Relaxed point defects in SrPbSe2 (Fd-3m)

Each is one defect in a periodic cell, named by the atoms that it adds and removes. Nearby atoms may have rearranged, and its site needn't be the most stable one. Unless it was free, the lattice is the bulk crystal's, which may come from another functional.

Na in place of one Sr atom (NaPb16Se32Sr15, charge +2, atomic moments summing to 0.6 μB), relaxed in r2SCAN:
64
Lattice="0 12.4782 0 -12.4782 0 0 0 0 12.4782" pbc="T T T"
Sr -6.251 0 0.029
Sr -3.141 3.104 0.017
Se -3.165 6.228 0.035
Se -6.267 9.358 0.026
Pb -3.138 9.381 0.007
Se -3.141 12.467 0.01
Se -6.265 3.117 0.053
Sr -9.618 6.222 2.867
Se -0.036 0.011 3.12
Pb -0.057 3.05 3.099
Se -9.427 3.12 3.069
Se -3.188 3.117 3.146
Pb -3.059 6.253 3.139
Se -0.197 6.268 3.06
Se -3.171 9.344 3.136
Se -9.42 9.366 3.063
Sr -0.062 9.399 3.09
Pb -9.423 12.475 3.06
Sr -3.144 12.471 3.124
Sr -6.304 3.128 3.172
Pb -6.319 9.433 3.174
Se -6.267 12.464 3.19
Se -6.767 6.245 3.951
Se -8.471 6.246 5.695
Se -3.129 0.007 6.248
Se -12.436 3.118 6.224
Sr -9.317 3.126 6.188
Se -12.45 9.357 6.213
Pb -9.299 9.431 6.166
Sr -12.454 12.476 6.231
Se -9.286 12.454 6.217
Pb -6.174 0.023 6.305
Se -6.202 2.958 6.293
Pb -3.052 3.056 6.252
Se -2.932 6.247 6.282
Pb -0.11 6.267 6.3
Sr -3.081 9.365 6.252
Se -6.214 9.588 6.261
Na -5.791 6.093 6.663
Sr -12.472 3.106 9.346
Se -9.345 3.123 9.306
Se -12.451 6.227 9.321
Se -9.34 9.35 9.307
Se -12.467 12.474 9.341
Sr -9.357 12.474 9.342
Se -6.235 0.005 9.358
Pb -6.232 3.063 9.432
Se -3.111 3.112 9.372
Sr -3.074 6.23 9.411
Pb -9.345 6.259 9.427
Se -3.116 9.346 9.365
Sr -6.228 9.366 9.397
Pb -0.001 9.386 9.35
Pb -3.091 12.475 9.397
Se -6.198 6.253 9.535
Se -9.418 6.267 12.283
Pb -9.384 3.051 12.43
Sr -0.082 6.245 12.401
Pb -6.189 6.26 12.367
Sr -9.39 9.399 12.42
Se -9.366 0.019 12.454
Pb -0.033 0.005 12.451
Se -0.02 3.121 12.463
Se -0.025 9.358 12.456

Na in place of one Sr atom (NaPb32Se64Sr31, charge -1), relaxed in r2SCAN:
128
Lattice="-12.4782 0 12.4782 0 12.4782 12.4782 -12.4782 12.4782 0" pbc="T T T"
Sr -3.124 3.122 0.005
Sr -9.355 9.352 0.005
Sr -3.125 0.004 3.124
Sr -6.237 3.126 3.126
Se -3.118 3.121 3.123
Pb 0.001 3.126 3.127
Sr -9.352 6.241 3.125
Se -6.232 6.243 3.127
Pb -3.123 6.239 3.124
Sr -12.473 9.352 3.122
Se -9.355 9.359 3.123
Pb -6.239 9.355 3.123
Se -12.477 12.476 3.118
Pb -9.352 12.478 3.125
Sr -9.352 3.126 6.24
Se -6.234 3.131 6.243
Pb -3.122 3.122 6.239
Se -9.35 6.243 6.246
Sr -6.238 6.239 6.24
Se -3.126 6.234 6.233
Se -6.241 9.348 6.237
Se -12.487 9.36 6.24
Pb -9.355 9.355 6.239
Sr -3.124 9.351 6.238
Se -15.596 12.468 6.242
Sr -12.477 12.477 6.239
Se -9.358 12.488 6.236
Se -12.467 15.594 6.239
Pb -0.002 9.347 9.348
Sr -9.354 0.005 9.352
Sr -12.472 3.122 9.353
Se -9.354 3.122 9.36
Pb -6.239 3.123 9.356
Se -12.486 6.239 9.358
Pb -9.354 6.24 9.355
Se -6.245 6.235 9.353
Sr -3.125 6.236 9.354
Se -15.596 9.356 9.36
Pb -12.477 9.351 9.352
Se -9.359 9.357 9.355
Sr -6.24 9.352 9.354
Se -3.123 9.352 9.356
Se -18.714 12.468 9.36
Pb -15.603 12.476 9.353
Se -12.477 12.479 9.36
Sr -9.351 12.473 9.355
Se -6.234 12.468 9.359
Pb -3.128 12.474 9.35
Se -15.6 15.596 9.356
Sr -12.481 15.603 9.356
Se -9.36 15.593 9.358
Se -12.485 18.718 9.358
Se -12.478 3.121 12.477
Pb -9.35 3.126 12.478
Se -15.598 6.239 12.471
Sr -12.478 6.239 12.477
Se -9.358 6.239 12.487
Pb -3.129 9.347 12.477
Se -18.717 9.361 12.469
Pb -15.604 9.351 12.478
Se -12.476 9.356 12.479
Sr -9.352 9.356 12.473
Se -6.237 9.36 12.469
Se -21.837 12.477 12.478
Sr -18.717 12.477 12.479
Se -15.596 12.479 12.478
Pb -12.474 12.481 12.481
Se -9.36 12.476 12.477
Sr -6.239 12.478 12.479
Se -3.117 12.479 12.48
Pb -0.002 12.475 12.476
Se -18.717 15.594 12.489
Sr -15.6 15.603 12.475
Se -12.479 15.599 12.476
Pb -9.348 15.61 12.48
Se -6.239 15.596 12.488
Pb -18.709 18.724 12.523
Se -15.598 18.718 12.471
Sr -12.477 18.717 12.479
Se -9.357 18.716 12.487
Se -12.476 21.835 12.48
Se -12.469 6.238 15.597
Se -15.601 9.356 15.597
Sr -12.483 9.356 15.604
Se -9.361 9.358 15.594
Se -18.719 12.488 15.598
Sr -15.6 12.473 15.604
Se -12.478 12.476 15.596
Pb -9.348 12.483 15.607
Se -6.242 12.488 15.599
Se -21.836 15.598 15.597
Sr -18.713 15.627 15.627
Se -15.597 15.593 15.596
Pb -12.474 15.608 15.608
Se -9.353 15.604 15.601
Sr -21.807 18.72 15.626
Se -18.704 18.728 15.593
Pb -15.638 18.716 15.64
Se -12.469 18.716 15.599
Pb -18.717 21.796 15.641
Se -15.594 21.84 15.599
Se -12.488 9.36 18.719
Pb -18.71 12.522 18.724
Se -15.597 12.467 18.721
Sr -12.477 12.478 18.717
Se -9.357 12.488 18.714
Sr -21.806 15.627 18.72
Se -18.705 15.594 18.728
Pb -15.638 15.638 18.718
Se -12.467 15.596 18.716
Pb -24.912 18.723 18.724
Se -21.842 18.728 18.73
Na -18.716 18.712 18.716
Se -15.59 18.706 18.705
Pb -12.524 18.71 18.71
Pb -21.793 21.796 18.717
Se -18.726 21.84 18.708
Sr -15.626 21.807 18.715
Pb -18.722 24.911 18.712
Se -12.476 12.479 21.839
Pb -18.716 15.638 21.796
Se -15.593 15.598 21.84
Pb -21.795 18.717 21.793
Se -18.729 18.706 21.843
Sr -15.626 18.713 21.809
Se -21.835 21.841 21.839
Sr -18.718 21.807 21.808
Pb -18.725 18.711 24.911

Na in place of one Sr atom (NaPb32Se64Sr31, charge +1), relaxed in r2SCAN:
128
Lattice="-12.4782 0 12.4782 0 12.4782 12.4782 -12.4782 12.4782 0" pbc="T T T"
Sr -3.125 3.102 0.022
Se -3.134 3.113 3.145
Sr -9.358 6.245 3.119
Pb -3.168 6.246 3.087
Se -9.372 9.344 3.106
Sr -12.483 9.389 3.122
Sr -15.599 12.472 3.132
Se -12.485 12.493 3.121
Pb -12.502 15.562 3.122
Sr -6.243 3.117 3.158
Se -6.264 6.24 3.18
Pb -6.245 9.359 3.156
Sr -9.319 3.117 6.235
Se -9.297 6.24 6.213
Pb -0.149 6.269 6.238
Se -12.454 9.373 6.242
Pb -9.321 9.359 6.232
Sr -12.441 12.493 6.235
Se -9.329 12.505 6.229
Se -12.414 15.622 6.233
Se -6.193 3.155 6.285
Pb -12.454 6.24 6.295
Sr -6.2 6.243 6.278
Se -3.019 6.258 6.281
Se -6.208 9.323 6.269
Sr -15.575 9.35 6.266
Pb -18.662 12.445 6.294
Se -15.565 12.486 6.258
Pb -15.578 15.549 6.259
Se -9.333 3.113 9.343
Se -12.451 6.234 9.345
Pb -9.39 6.246 9.309
Pb -12.461 9.395 9.347
Se -9.344 9.369 9.339
Sr -9.33 12.489 9.344
Se -9.33 15.616 9.336
Se -12.439 18.722 9.327
Sr -12.456 3.103 9.352
Sr -15.573 6.244 9.382
Sr -18.689 9.35 9.38
Se -15.575 9.362 9.38
Sr -6.221 9.386 9.38
Se -3.1 9.357 9.378
Sr -21.823 12.471 9.357
Se -18.698 12.486 9.39
Pb -15.571 12.483 9.384
Se -12.459 12.486 9.361
Se -6.217 12.487 9.39
Pb -18.696 15.549 9.378
Se -15.577 15.592 9.379
Sr -12.453 15.609 9.353
Sr -15.551 18.717 9.405
Se -6.197 6.258 9.459
Pb -9.252 18.732 9.516
Pb -6.24 6.268 12.329
Sr -12.512 6.25 12.444
Se -9.379 6.262 12.359
Sr -9.361 9.382 12.446
Sr -12.513 18.721 12.443
Se -9.383 18.737 12.401
Se -12.483 3.128 12.473
Pb -18.66 6.24 12.5
Se -15.611 6.233 12.504
Se -6.243 9.344 12.503
Sr -21.833 9.389 12.473
Se -18.714 9.373 12.501
Pb -15.608 9.395 12.495
Se -12.479 9.367 12.477
Se -21.835 12.493 12.47
Sr -18.721 12.493 12.515
Se -15.595 12.486 12.497
Pb -12.491 12.492 12.465
Se -9.357 12.496 12.472
Sr -6.232 12.471 12.497
Se -3.115 12.469 12.495
Pb -9.341 15.549 12.475
Pb -21.833 15.561 12.453
Se -18.723 15.622 12.541
Sr -15.602 15.609 12.503
Se -12.477 15.6 12.479
Se -6.244 15.589 12.529
Se -15.629 18.722 12.517
Pb -15.603 21.841 12.497
Se -12.475 21.837 12.48
Sr -9.597 6.216 15.357
Se -12.596 6.262 15.577
Se -15.616 9.369 15.611
Sr -12.509 9.382 15.595
Se -9.384 9.383 15.571
Se -6.248 12.435 15.621
Pb -21.834 12.482 15.6
Se -18.727 12.505 15.627
Sr -15.612 12.489 15.625
Se -12.483 12.496 15.599
Pb -9.382 12.471 15.573
Pb -12.481 15.549 15.615
Se -21.867 15.578 15.567
Se -15.62 15.615 15.626
Se -9.371 15.61 15.585
Se -12.555 18.737 15.573
Se -15.608 21.827 15.63
Sr -18.75 15.615 15.693
Pb -15.441 18.732 15.704
Pb -18.764 21.896 15.722
Se -19.262 18.724 16.442
Se -20.985 18.724 18.167
Se -12.453 9.344 18.713
Sr -15.576 9.386 18.735
Se -9.334 12.435 18.708
Se -15.566 12.487 18.739
Sr -12.459 12.471 18.724
Sr -21.74 15.616 18.684
Pb -15.584 15.585 18.744
Se -12.426 15.589 18.712
Pb -21.71 21.895 18.668
Pb -18.682 12.522 18.751
Se -18.64 15.522 18.794
Se -15.453 18.721 18.753
Se -18.678 21.933 18.755
Na -18.294 18.641 19.134
Se -12.461 12.47 21.841
Pb -18.69 15.585 21.849
Pb -24.936 21.842 21.831
Se -21.803 21.827 21.826
Pb -15.583 12.483 21.851
Se -15.572 15.607 21.862
Se -18.68 18.721 21.978
Pb -12.485 12.481 24.949
